Relaxed crystal structures

La9Ru4In5 (I4/mmm), relaxed in r2SCAN:
{"group": "I4/mmm", "cell": {"a": 10.888, "c": 8.367}, "sites": [["La", "2a", 0, 0, 0], ["La", "16n", 0, 0.2787, 0.3011], ["Ru", "8i", 0.3481, 0, 0], ["In", "2b", 0, 0, 0.5], ["In", "8h", 0.2197, 0.2197, 0]]}

LaIn (I4/mmm), relaxed in r2SCAN:
{"group": "I4/mmm", "cell": {"a": 7.339, "c": 9.051}, "sites": [["La", "4d", 0, 0.5, 0.25], ["La", "4e", 0, 0, 0.2038], ["In", "8h", 0.2894, 0.2894, 0]]}
